Relaxed structures from a DFT study of interstitial Cl in amorphous In-Ga-Zn oxide (In:Ga:Zn = 1:4:1)

They can include metastable forms and reference structures, such as a clean host or a free molecule. Learned potentials proposed many of the starting structures, and made any amorphous part.

A periodic cell (ClGa48In12O102Zn12, charge -1), relaxed in r2SCAN:
175
Lattice="12.8583 0 0 0 12.8583 0 0 0 12.8583" pbc="T T T"
O 0.693 7.372 0.032
Ga 6.149 10.307 0.082
O 2.627 10.85 0.067
Ga 9.655 2.462 0.237
Ga 11.831 8.199 0.198
In 1.689 12.738 0.251
O 5.986 1.291 0.625
Ga 3.301 5.066 0.587
O 8.066 5.677 0.603
O 7.461 11.602 0.605
O 10.948 6.484 0.685
O 11.147 1.546 0.793
Zn 11.574 12.355 0.822
O 4.056 3.37 0.947
Cl 7.115 8.396 0.928
O 1.472 2.001 1.228
Ga 5.143 12.484 1.317
O 9.71 9.471 1.568
O 3.443 0.324 1.719
O 8.679 3.018 1.702
O 2.29 8.617 1.653
O 5.206 10.552 1.737
Ga 9.015 11.184 1.654
O 5.73 5.838 1.772
O 0.441 12.112 1.8
In 12.518 2.69 1.853
Ga 3.129 2.175 1.993
O 12.153 8.636 2.047
Zn 7.124 1.773 2.183
Zn 7.292 4.776 2.23
O 2.935 5.678 2.349
Zn 3.576 9.777 2.307
Ga 11.375 6.014 2.389
O 10.504 12.003 2.527
O 11.175 4.188 2.573
Ga 0.899 7.966 2.618
O 0.289 6.226 2.857
O 8.275 0.517 3.043
Ga 4.561 6.452 3.018
Ga 10.603 8.934 3.012
O 5.672 0.004 3.136
O 6.456 3.251 3.147
Ga 9.528 3.608 3.219
In 6.593 9.224 3.285
O 8.018 10.699 3.266
O 10.3 7.124 3.447
Ga 0.321 12.851 3.412
O 11.928 1.36 3.505
O 4.624 8.28 3.501
Ga 10.042 0.601 3.617
O 0.849 3.543 3.73
Ga 1.612 5.219 3.663
O 3.656 2.429 3.77
O 8.499 4.987 3.815
Ga 7.199 12.182 3.982
In 3.774 12.778 3.998
O 3.219 10.675 4.1
O 1.825 0.506 4.318
Ga 5.122 3.502 4.263
O 1.149 8.599 4.285
Ga 8.799 6.656 4.399
O 9.76 2.329 4.489
O 4.731 5.295 4.455
O 7.278 7.689 4.559
Zn 1.401 10.416 4.761
O 12.774 11.667 4.805
Zn 1.844 2.37 4.913
Zn 11.933 2.803 4.929
O 10.706 9.386 4.917
O 5.888 10.49 4.948
O 2.117 6.005 5.237
Ga 4.319 9.505 5.176
O 9.972 12.491 5.274
Ga 11.122 11.098 5.375
O 7.269 12.557 5.818
O 4.528 0.289 5.918
O 11.048 4.21 5.884
O 5.417 3.107 6.115
O 9.209 7.064 6.165
In 1.207 7.747 6.161
Zn 9.44 3.135 6.256
In 3.926 5.931 6.3
O 12.115 7.03 6.278
O 12.73 1.739 6.355
O 4.222 8.046 6.353
Ga 10.674 8.12 6.403
Ga 5.675 11.779 6.532
O 1.423 9.867 6.64
O 2.465 2.591 6.67
Ga 4.101 1.848 6.754
In 7.263 7.548 6.787
Ga 8.845 12.738 6.755
O 4.276 10.531 6.895
In 0.33 12.706 6.905
O 5.936 5.926 6.979
Ga 11.761 5.356 7.081
Ga 6.472 4.155 7.244
O 8.276 4.336 7.191
O 11.671 11.323 7.157
O 9.273 1.511 7.472
O 0.561 4.819 7.619
Ga 2.602 10.714 7.733
O 2.182 12.477 7.733
O 6.495 9.162 7.911
O 9.01 11.29 7.913
O 1.989 7.22 7.969
In 0.62 2.764 8.05
O 3.61 4.915 8.121
Ga 4.649 8.772 8.065
O 10.567 8.772 8.121
O 6.215 12.19 8.323
O 10.641 5.938 8.422
Ga 10.645 10.57 8.469
O 4.431 1.838 8.55
Ga 1.914 5.446 8.717
Ga 9.007 5.195 8.836
O 7.754 6.644 8.767
O 11.506 3.188 8.894
Ga 9.995 2.189 9.026
O 3.21 9.542 9.02
O 0.429 0.862 9.138
O 5.945 4.039 9.085
Zn 5.824 5.996 9.209
In 7.425 10.663 9.187
Ga 4.004 3.499 9.324
O 4.626 7.439 9.4
Ga 5.297 0.483 9.471
O 1.987 3.521 9.538
Ga 2.064 0.031 9.709
O 8.853 3.507 9.692
Ga 1.937 8.17 9.653
In 11.35 7.429 9.829
O 3.866 12.284 9.815
O 0.19 8.772 9.861
O 11.04 10.925 10.189
O 1.517 11.178 10.189
O 10.585 0.934 10.278
O 2.037 6.358 10.324
Zn 7.172 3.18 10.508
Ga 7.995 7.483 10.459
O 8.307 9.266 10.467
Zn 11.581 3.973 10.725
O 7.897 12.091 10.678
Ga 12.407 1.054 10.814
O 6.131 1.443 10.815
O 12.223 5.763 10.8
O 9.307 6.217 10.759
Ga 12.769 10.568 10.853
In 3.636 10.684 11.102
O 3.873 3.197 11.16
O 6.444 6.81 11.211
Ga 4.593 7.69 11.274
Ga 9.525 12.719 11.324
O 2.197 1.032 11.364
Ga 1.916 2.94 11.383
O 2.831 8.602 11.391
O 0.03 2.695 11.46
O 5.351 9.434 11.489
O 10.709 8.325 11.614
Zn 9.771 9.946 11.635
Ga 0.904 5.997 11.729
O 12.669 12.477 11.916
Ga 6.943 0.184 12.105
O 6.433 3.947 12.136
O 8.582 1.248 12.21
O 10.261 3.932 12.199
O 5.278 11.956 12.303
Ga 5.16 2.658 12.399
O 4.35 6.212 12.446
O 1.751 4.545 12.547
Ga 9.627 5.637 12.518
O 12.848 9.822 12.54
O 10.013 11.56 12.668
Ga 6.294 5.731 12.767
Ga 1.701 9.124 12.828

A periodic cell (ClGa48In12O102Zn12, charge -1), relaxed in HSE06:
175
Lattice="12.8583 0 0 0 12.8583 0 0 0 12.8583" pbc="T T T"
O 0.703 7.362 0.026
O 2.609 10.863 0.037
Ga 6.137 10.314 0.098
Ga 9.658 2.467 0.238
Ga 11.845 8.178 0.183
In 1.673 12.739 0.251
O 5.983 1.293 0.625
Ga 3.304 5.063 0.585
O 8.057 5.68 0.592
O 7.464 11.596 0.601
O 10.939 6.481 0.687
O 11.158 1.572 0.788
Zn 11.558 12.378 0.815
O 4.043 3.361 0.935
Cl 7.101 8.407 0.956
O 1.46 2.013 1.247
Ga 5.126 12.491 1.314
O 9.691 9.469 1.61
O 3.433 0.329 1.71
O 8.691 3.019 1.706
O 2.277 8.635 1.652
O 5.188 10.566 1.734
Ga 9.004 11.174 1.656
O 5.723 5.845 1.764
O 0.425 12.131 1.795
In 12.515 2.68 1.882
Ga 3.122 2.173 1.994
O 12.147 8.625 2.033
Zn 7.12 1.791 2.184
Zn 7.292 4.793 2.231
O 2.939 5.673 2.347
Zn 3.59 9.751 2.333
Ga 11.383 6.015 2.384
O 10.463 12.042 2.505
O 11.183 4.191 2.569
Ga 0.894 7.97 2.611
O 0.297 6.228 2.846
Ga 4.561 6.45 3.015
Ga 10.616 8.922 3.019
O 5.649 0 3.138
O 8.246 0.561 3.109
O 6.453 3.271 3.145
Ga 9.537 3.618 3.216
In 6.603 9.228 3.305
O 7.988 10.724 3.264
Ga 0.322 12.852 3.414
O 11.928 1.353 3.514
O 10.316 7.119 3.458
O 4.638 8.278 3.503
Ga 10.024 0.608 3.629
Ga 1.612 5.223 3.663
O 3.657 2.453 3.759
O 0.845 3.553 3.754
O 8.514 5.003 3.8
Ga 7.178 12.197 3.992
In 3.77 12.759 3.999
O 3.218 10.665 4.117
O 1.841 0.516 4.277
Ga 5.12 3.513 4.258
O 1.129 8.588 4.283
Ga 8.808 6.662 4.403
O 9.783 2.347 4.487
O 4.731 5.305 4.457
O 7.296 7.703 4.569
Zn 1.396 10.4 4.775
O 12.787 11.673 4.81
Zn 1.863 2.366 4.908
Zn 11.935 2.8 4.944
O 10.723 9.394 4.918
O 5.884 10.488 4.957
O 2.127 6.008 5.234
Ga 4.324 9.508 5.187
O 9.976 12.484 5.278
Ga 11.14 11.106 5.377
O 7.265 12.544 5.835
O 4.527 0.285 5.913
O 11.052 4.206 5.909
O 5.423 3.111 6.107
O 9.21 7.082 6.165
In 1.204 7.732 6.154
Zn 9.44 3.135 6.262
In 3.933 5.945 6.295
O 12.117 7.027 6.288
O 12.743 1.738 6.371
O 4.235 8.048 6.356
Ga 10.682 8.122 6.4
Ga 5.668 11.778 6.541
O 1.431 9.832 6.641
Ga 4.114 1.85 6.746
O 2.472 2.568 6.673
In 7.268 7.548 6.791
Ga 8.848 12.735 6.754
O 4.273 10.528 6.901
O 5.941 5.935 6.972
In 0.31 12.724 6.959
Ga 11.761 5.356 7.094
Ga 6.466 4.164 7.24
O 8.268 4.333 7.192
O 11.677 11.328 7.158
O 9.283 1.502 7.476
O 0.557 4.818 7.635
Ga 2.595 10.695 7.73
O 2.161 12.448 7.741
O 6.502 9.155 7.912
O 9.018 11.293 7.917
O 1.999 7.216 7.955
In 0.62 2.771 8.057
O 3.615 4.909 8.099
Ga 4.656 8.771 8.067
O 10.583 8.774 8.112
O 6.199 12.167 8.337
O 10.64 5.939 8.431
O 4.459 1.836 8.537
Ga 10.65 10.564 8.462
Ga 1.929 5.447 8.701
Ga 9.005 5.192 8.833
O 7.754 6.638 8.768
O 11.507 3.176 8.9
Ga 9.996 2.185 9.032
O 3.215 9.538 9.019
O 0.432 0.862 9.133
O 5.937 4.047 9.074
Zn 5.827 6.004 9.205
In 7.438 10.667 9.181
Ga 4.006 3.489 9.31
O 4.632 7.447 9.405
Ga 5.292 0.477 9.477
O 2.003 3.515 9.524
Ga 1.943 8.165 9.643
Ga 2.054 0.016 9.72
O 8.846 3.503 9.678
In 11.359 7.422 9.83
O 3.857 12.291 9.836
O 0.194 8.753 9.851
O 11.057 10.909 10.175
O 1.509 11.166 10.177
O 10.582 0.931 10.285
O 2.035 6.357 10.304
O 8.303 9.261 10.45
Zn 7.158 3.179 10.495
Ga 7.993 7.48 10.457
Zn 11.585 3.977 10.731
O 7.9 12.086 10.679
Ga 12.408 1.053 10.813
O 6.14 1.432 10.811
O 12.229 5.768 10.803
O 9.3 6.221 10.763
Ga 12.774 10.545 10.843
O 3.878 3.164 11.142
In 3.634 10.681 11.1
O 6.443 6.822 11.215
Ga 4.592 7.694 11.277
Ga 9.518 12.722 11.334
O 2.174 1.026 11.366
O 0.04 2.696 11.434
Ga 1.922 2.936 11.367
O 2.828 8.601 11.385
O 5.333 9.437 11.515
O 10.722 8.321 11.604
Zn 9.781 9.942 11.606
Ga 0.917 5.995 11.716
O 12.669 12.482 11.914
Ga 6.943 0.18 12.109
O 6.418 3.952 12.124
O 8.586 1.24 12.228
O 10.242 3.934 12.188
O 5.285 11.961 12.309
Ga 5.158 2.659 12.399
O 4.348 6.212 12.442
O 1.771 4.546 12.521
Ga 9.62 5.636 12.516
O 12.854 9.804 12.525
O 10.012 11.548 12.655
Ga 6.289 5.732 12.76
Ga 1.706 9.128 12.822

A periodic cell (Ga48In12O102Zn12), relaxed in r2SCAN:
174
Lattice="12.8583 0 0 0 12.8583 0 0 0 12.8583" pbc="T T T"
O 0.741 7.423 0.04
O 2.628 10.921 0.049
Ga 11.864 8.152 0.141
Ga 6.154 10.156 0.116
Ga 9.697 2.41 0.266
Ga 6.498 6.703 0.341
In 1.715 12.821 0.265
Ga 3.413 5.153 0.553
O 7.455 11.469 0.61
O 6.002 1.191 0.692
O 8.158 5.845 0.698
O 11.009 6.453 0.661
Zn 11.657 12.38 0.819
O 11.198 1.554 0.877
O 6.732 8.508 0.879
O 4.136 3.451 0.992
O 1.485 2.082 1.197
Ga 5.043 12.44 1.254
Zn 7.048 4.295 1.488
Ga 9.012 11.379 1.615
O 3.429 0.403 1.731
O 8.611 2.845 1.715
O 5.133 10.588 1.662
O 2.029 8.874 1.792
O 0.496 12.164 1.83
Ga 3.128 2.282 1.994
In 12.542 2.726 1.973
O 5.928 5.967 1.972
O 11.762 8.773 2.001
O 2.986 5.775 2.302
Zn 3.602 9.726 2.334
Zn 7.067 1.517 2.354
Ga 11.3 5.978 2.394
O 10.59 11.94 2.501
O 11.057 4.165 2.589
O 8.832 9.72 2.577
Ga 0.582 8.212 2.667
O 0.189 6.392 2.863
In 6.833 8.783 2.934
O 8.245 12.796 2.987
O 6.463 3.184 3.067
Ga 4.581 6.45 3.086
O 5.648 0.022 3.172
Ga 9.405 3.528 3.211
Ga 10.337 8.867 3.189
O 10.104 7.016 3.408
O 4.664 8.293 3.461
Ga 0.342 12.848 3.463
O 11.929 1.336 3.583
O 0.971 3.686 3.567
Ga 1.617 5.409 3.559
Ga 10.044 0.443 3.655
O 3.696 2.455 3.78
In 3.747 0.068 4.014
O 3.402 10.738 4.117
Ga 6.973 11.969 4.08
Ga 5.198 3.535 4.262
O 0.679 8.816 4.35
O 1.804 0.595 4.379
O 9.616 2.125 4.416
O 8.577 4.626 4.377
O 6.362 10.254 4.409
O 4.68 5.281 4.505
Ga 8.735 6.399 4.501
O 7.256 7.486 4.523
Zn 1.581 10.45 4.713
Zn 1.817 2.523 4.844
O 12.841 11.652 4.854
O 10.616 9.328 5.039
Ga 4.678 9.581 5.045
Zn 11.677 2.52 5.142
O 2.155 6.252 5.118
O 9.996 12.342 5.292
Ga 11.231 10.996 5.443
O 4.533 0.519 5.938
O 11.031 4.113 5.931
O 7.253 12.486 5.856
O 5.455 3.173 6.142
Zn 9.216 3.336 6.071
In 1.131 7.834 6.136
O 9.16 7.024 6.215
In 3.902 6.068 6.319
O 12.088 6.998 6.329
O 4.504 8.168 6.32
O 12.683 1.65 6.483
Ga 10.621 8.051 6.501
O 2.377 2.676 6.634
O 1.648 9.9 6.576
O 4.572 10.724 6.662
Ga 4.047 2.059 6.791
In 7.226 7.548 6.789
Ga 5.658 12.207 6.786
Ga 8.892 12.749 6.758
In 0.417 12.639 6.934
Ga 11.753 5.291 7.098
O 5.889 5.976 7.052
O 11.77 11.223 7.212
Ga 6.414 4.224 7.349
O 8.215 4.368 7.305
O 9.276 1.556 7.393
O 0.58 4.837 7.622
Ga 2.884 10.774 7.563
O 2.287 12.479 7.721
O 2.104 7.271 7.878
O 9.038 11.326 7.944
O 6.56 9.185 7.987
In 0.643 2.774 8.084
O 3.604 4.904 8.075
Ga 4.764 8.695 8.122
O 10.534 8.755 8.198
O 10.648 5.919 8.431
Ga 10.651 10.562 8.497
O 6.309 12.415 8.475
O 4.408 1.934 8.587
Ga 1.939 5.488 8.689
O 7.756 6.665 8.807
O 11.538 3.183 8.937
Ga 9.01 5.199 8.888
O 3.359 9.616 8.917
Ga 10.003 2.199 8.966
O 0.49 0.855 9.149
O 5.954 4.086 9.217
In 7.437 10.715 9.216
Ga 4.019 3.589 9.401
Zn 5.913 6.015 9.392
O 4.621 7.389 9.445
Ga 5.276 0.638 9.6
O 2.018 3.575 9.584
Ga 1.97 8.262 9.586
Ga 2.105 0.028 9.711
O 8.888 3.496 9.73
In 11.381 7.413 9.823
O 0.2 8.808 9.807
O 3.91 12.329 9.786
O 11.046 10.97 10.218
O 1.566 11.184 10.21
O 10.596 0.953 10.279
O 2.026 6.448 10.268
Ga 8.046 7.519 10.466
O 8.343 9.296 10.454
Zn 7.278 3.272 10.7
O 7.964 12.071 10.728
Ga 12.427 1.093 10.793
Zn 11.582 3.979 10.766
O 12.242 5.776 10.845
O 9.333 6.21 10.755
O 6.183 1.498 10.924
Ga 12.806 10.61 10.854
In 3.69 10.757 11.116
O 3.937 3.258 11.235
O 6.515 6.917 11.31
Ga 4.56 7.759 11.286
O 2.809 8.7 11.347
Ga 9.608 12.67 11.338
O 2.254 1.064 11.365
Ga 1.95 2.973 11.422
O 5.372 9.46 11.42
O 0.06 2.717 11.474
Zn 9.801 9.956 11.547
O 10.692 8.31 11.616
Ga 0.955 6.047 11.716
O 12.677 12.512 11.911
Ga 6.972 0.129 12.143
O 10.222 3.914 12.235
O 5.312 11.939 12.249
O 8.668 1.099 12.342
O 6.634 3.809 12.424
Ga 5.237 2.647 12.455
O 1.859 4.63 12.515
Ga 9.642 5.647 12.515
O 12.823 9.834 12.53
O 4.412 6.52 12.673
Ga 1.704 9.215 12.843
O 10.047 11.46 12.755

A periodic cell (Ga48In12O102Zn12), relaxed in HSE06:
174
Lattice="12.8583 0 0 0 12.8583 0 0 0 12.8583" pbc="T T T"
O 0.738 7.419 0.033
O 2.608 10.936 0.027
Ga 11.866 8.143 0.133
Ga 6.142 10.16 0.137
Ga 9.695 2.419 0.272
Ga 6.5 6.721 0.347
In 1.699 12.826 0.268
Ga 3.415 5.153 0.553
O 7.454 11.465 0.613
O 5.995 1.188 0.688
O 8.15 5.851 0.691
O 10.995 6.46 0.666
Zn 11.647 12.405 0.817
O 11.199 1.581 0.888
O 6.722 8.517 0.911
O 4.122 3.442 0.977
O 1.472 2.085 1.222
Ga 5.028 12.446 1.246
Zn 7.041 4.294 1.475
Ga 9.009 11.375 1.611
O 3.423 0.406 1.724
O 8.615 2.857 1.72
O 5.108 10.605 1.656
O 2.033 8.875 1.777
O 0.484 12.182 1.83
Ga 3.123 2.277 1.993
In 12.542 2.722 2.003
O 5.913 5.961 1.955
O 11.769 8.763 1.998
O 2.989 5.769 2.304
Zn 7.057 1.522 2.351
Ga 11.309 5.984 2.392
Zn 3.606 9.712 2.357
O 10.57 11.961 2.492
O 11.066 4.173 2.587
O 8.844 9.719 2.58
Ga 0.593 8.208 2.653
O 0.198 6.391 2.853
In 6.848 8.786 2.954
O 8.232 12.799 3
O 6.467 3.19 3.072
Ga 4.583 6.448 3.081
O 5.635 0.022 3.174
Ga 9.419 3.534 3.209
Ga 10.35 8.869 3.187
O 10.117 7.022 3.413
O 4.676 8.287 3.467
Ga 0.342 12.853 3.467
O 11.928 1.333 3.594
O 0.969 3.692 3.584
Ga 1.618 5.406 3.56
Ga 10.029 0.445 3.657
O 3.702 2.463 3.771
In 3.748 0.058 4.013
O 3.4 10.733 4.128
Ga 6.96 11.979 4.085
O 1.819 0.601 4.345
Ga 5.197 3.539 4.259
O 0.712 8.793 4.338
O 9.622 2.132 4.411
O 8.604 4.641 4.372
O 6.355 10.26 4.398
O 4.684 5.285 4.501
Ga 8.748 6.411 4.504
O 7.272 7.495 4.528
Zn 1.573 10.44 4.727
Zn 1.834 2.517 4.843
O 12.851 11.66 4.86
O 10.645 9.338 5.033
Ga 4.679 9.579 5.05
O 2.163 6.239 5.122
Zn 11.663 2.5 5.169
O 9.993 12.341 5.292
Ga 11.24 11.011 5.442
O 4.536 0.514 5.934
O 7.247 12.475 5.865
O 11.034 4.106 5.954
O 5.453 3.183 6.14
Zn 9.209 3.368 6.063
In 1.139 7.816 6.126
O 9.164 7.051 6.213
In 3.915 6.07 6.308
O 12.095 6.997 6.334
O 4.488 8.169 6.322
O 12.701 1.647 6.495
Ga 10.638 8.06 6.492
O 2.383 2.659 6.64
O 1.644 9.869 6.577
O 4.566 10.72 6.66
Ga 4.056 2.057 6.786
In 7.241 7.542 6.806
Ga 5.65 12.2 6.789
Ga 8.89 12.747 6.757
O 5.894 5.989 7.043
In 0.405 12.649 6.979
Ga 11.755 5.294 7.106
O 11.764 11.242 7.211
O 8.203 4.371 7.312
O 9.279 1.544 7.403
Ga 6.404 4.237 7.352
O 0.575 4.833 7.639
Ga 2.874 10.751 7.557
O 2.271 12.448 7.729
O 2.096 7.27 7.874
O 9.041 11.322 7.941
O 6.56 9.177 7.982
In 0.646 2.779 8.088
O 3.608 4.905 8.058
Ga 4.765 8.684 8.122
O 10.557 8.759 8.187
O 10.65 5.922 8.438
Ga 10.654 10.56 8.49
O 6.286 12.384 8.483
O 4.434 1.931 8.575
Ga 1.95 5.494 8.675
O 7.756 6.658 8.816
O 11.542 3.171 8.944
Ga 9.012 5.198 8.891
O 3.361 9.606 8.912
Ga 10.006 2.196 8.968
O 0.495 0.854 9.146
O 5.944 4.097 9.213
In 7.449 10.716 9.207
Ga 4.02 3.579 9.387
Zn 5.921 6.021 9.419
O 4.628 7.394 9.456
Ga 5.27 0.628 9.601
O 2.032 3.57 9.57
Ga 1.969 8.26 9.579
Ga 2.095 0.014 9.724
O 8.885 3.493 9.719
In 11.389 7.412 9.826
O 0.2 8.796 9.804
O 3.897 12.336 9.811
O 11.059 10.96 10.204
O 1.556 11.174 10.206
O 10.595 0.951 10.284
O 2.023 6.448 10.255
O 8.343 9.297 10.437
Ga 8.049 7.521 10.469
Zn 7.271 3.252 10.688
O 7.967 12.066 10.728
Ga 12.429 1.094 10.791
Zn 11.588 3.984 10.772
O 12.246 5.784 10.848
O 9.328 6.214 10.76
Ga 12.805 10.591 10.846
O 6.185 1.482 10.918
In 3.689 10.759 11.125
O 3.939 3.227 11.217
O 6.521 6.937 11.321
Ga 4.545 7.766 11.293
O 2.8 8.703 11.342
Ga 9.597 12.683 11.347
O 2.229 1.06 11.371
Ga 1.955 2.972 11.406
O 0.069 2.719 11.454
O 5.348 9.46 11.455
Zn 9.809 9.96 11.527
O 10.699 8.311 11.607
Ga 0.964 6.049 11.708
O 12.674 12.52 11.912
Ga 6.969 0.123 12.144
O 10.208 3.918 12.232
O 8.663 1.106 12.349
O 5.317 11.938 12.251
O 6.629 3.796 12.414
Ga 5.232 2.644 12.451
O 1.876 4.633 12.492
Ga 9.636 5.648 12.517
O 12.821 9.823 12.519
O 4.408 6.517 12.663
O 10.038 11.466 12.746
Ga 1.701 9.223 12.837

A periodic cell (Ga48In12O102Zn12), relaxed in r2SCAN:
174
Lattice="12.8583 0 0 0 12.8583 0 0 0 12.8583" pbc="T T T"
Ga 6.359 5.957 0.047
O 0.732 7.401 0.023
O 2.617 10.907 0.03
Ga 11.864 8.152 0.128
Ga 6.191 10.139 0.134
Ga 9.677 2.412 0.286
In 1.71 12.794 0.26
Ga 3.316 5.126 0.556
O 6.001 1.29 0.674
O 8.125 5.734 0.733
O 10.974 6.465 0.667
O 7.415 11.563 0.654
O 11.209 1.539 0.801
O 6.767 8.534 0.827
Zn 11.648 12.362 0.828
O 4.105 3.46 0.978
O 1.485 2.1 1.223
Ga 5.073 12.47 1.232
O 5.095 10.625 1.622
Ga 8.988 11.428 1.648
O 3.429 0.398 1.703
O 8.671 2.795 1.791
O 2.055 8.833 1.761
O 0.49 12.18 1.843
In 12.523 2.714 1.889
O 5.828 5.932 1.899
Ga 3.151 2.253 1.968
O 11.795 8.799 1.977
Zn 7.281 4.667 2.242
Zn 7.097 1.575 2.325
O 2.916 5.726 2.313
Zn 3.599 9.736 2.306
Ga 11.298 6.005 2.394
O 10.583 12.008 2.523
O 11.126 4.173 2.596
Ga 0.602 8.208 2.646
O 8.862 9.769 2.586
In 6.822 8.769 2.833
O 0.189 6.392 2.857
O 8.234 12.821 3.025
Ga 4.521 6.448 3.05
O 5.633 0.045 3.153
O 6.446 3.154 3.171
Ga 10.381 8.944 3.172
Ga 9.522 3.497 3.262
O 10.19 7.099 3.434
O 4.626 8.278 3.44
Ga 0.301 0.032 3.465
O 11.901 1.402 3.571
Ga 1.564 5.388 3.608
Ga 10.023 0.487 3.711
O 0.831 3.682 3.745
O 3.653 2.464 3.764
O 8.485 4.85 3.872
In 3.737 0.026 3.996
O 3.378 10.725 4.105
Ga 6.944 11.973 4.071
Ga 5.134 3.52 4.295
O 0.686 8.824 4.325
O 6.333 10.249 4.35
O 1.799 0.586 4.367
O 9.548 2.149 4.491
O 4.668 5.289 4.485
Ga 8.775 6.509 4.461
O 7.261 7.542 4.49
Zn 1.548 10.476 4.703
Zn 1.89 2.494 4.855
O 12.817 11.692 4.862
Zn 12.013 2.81 4.985
O 10.628 9.368 5.046
Ga 4.675 9.564 5.007
O 2.146 6.252 5.129
O 9.968 12.358 5.324
Ga 11.22 11.032 5.476
O 4.517 0.494 5.93
O 10.994 4.166 5.856
O 7.222 12.451 5.87
O 5.413 3.158 6.149
In 1.125 7.849 6.123
O 9.157 7.036 6.2
Zn 9.401 3.063 6.261
In 3.91 6.077 6.309
O 12.079 7.017 6.3
O 4.536 8.159 6.305
O 12.637 1.729 6.453
Ga 10.62 8.08 6.482
O 1.616 9.903 6.559
O 2.374 2.657 6.663
In 7.205 7.578 6.746
O 4.541 10.702 6.658
Ga 4.035 2.017 6.816
Ga 5.631 12.18 6.805
Ga 8.849 12.689 6.787
In 0.382 12.719 6.928
O 5.92 5.955 7.001
Ga 11.726 5.322 7.062
O 8.268 4.314 7.195
O 11.753 11.281 7.241
Ga 6.458 4.201 7.279
O 9.26 1.469 7.497
O 0.545 4.842 7.594
Ga 2.839 10.781 7.551
O 2.256 12.491 7.707
O 2.1 7.28 7.86
O 6.557 9.199 7.972
O 9.011 11.278 7.966
In 0.603 2.788 8.093
O 3.59 4.928 8.066
Ga 4.754 8.736 8.102
O 10.563 8.763 8.186
O 10.635 5.928 8.413
Ga 10.646 10.567 8.513
O 6.287 12.405 8.496
O 4.396 1.925 8.604
Ga 1.914 5.5 8.656
Ga 8.999 5.191 8.824
O 7.763 6.655 8.771
O 11.486 3.189 8.928
O 3.336 9.632 8.904
O 0.459 0.858 9.142
Ga 9.98 2.171 9.056
O 5.939 4.094 9.129
Zn 5.875 6.033 9.278
In 7.407 10.697 9.257
Ga 3.999 3.598 9.375
O 4.612 7.426 9.421
Ga 5.269 0.645 9.633
O 1.992 3.585 9.558
Ga 1.996 8.257 9.587
Ga 2.083 0.023 9.699
O 8.848 3.51 9.702
In 11.379 7.421 9.809
O 0.217 8.797 9.81
O 3.892 12.343 9.787
O 2.004 6.439 10.245
O 11.036 10.955 10.238
O 1.555 11.181 10.2
O 10.596 0.936 10.328
Ga 8.029 7.489 10.466
O 8.338 9.265 10.452
Zn 7.188 3.345 10.596
O 7.955 12.07 10.745
Ga 12.433 1.073 10.822
Zn 11.559 3.979 10.765
O 12.216 5.773 10.821
O 9.298 6.187 10.782
Ga 12.805 10.586 10.843
O 6.199 1.561 10.915
In 3.707 10.763 11.118
O 3.904 3.236 11.206
O 6.472 6.86 11.24
Ga 4.636 7.763 11.293
O 2.199 1.057 11.357
Ga 1.933 2.969 11.389
O 2.851 8.676 11.352
O 5.405 9.496 11.385
Ga 9.594 12.656 11.378
O 0.043 2.72 11.456
O 10.7 8.308 11.599
Zn 9.774 9.935 11.567
Ga 0.93 6.039 11.685
O 12.673 12.486 11.926
Ga 6.962 0.172 12.143
O 10.22 3.902 12.243
O 6.459 4.092 12.232
O 5.306 12.004 12.223
O 8.653 1.115 12.343
Ga 5.239 2.739 12.459
O 1.786 4.603 12.504
Ga 9.613 5.623 12.539
O 4.383 6.353 12.544
O 12.835 9.82 12.521
Ga 1.715 9.19 12.819
O 10.023 11.442 12.781
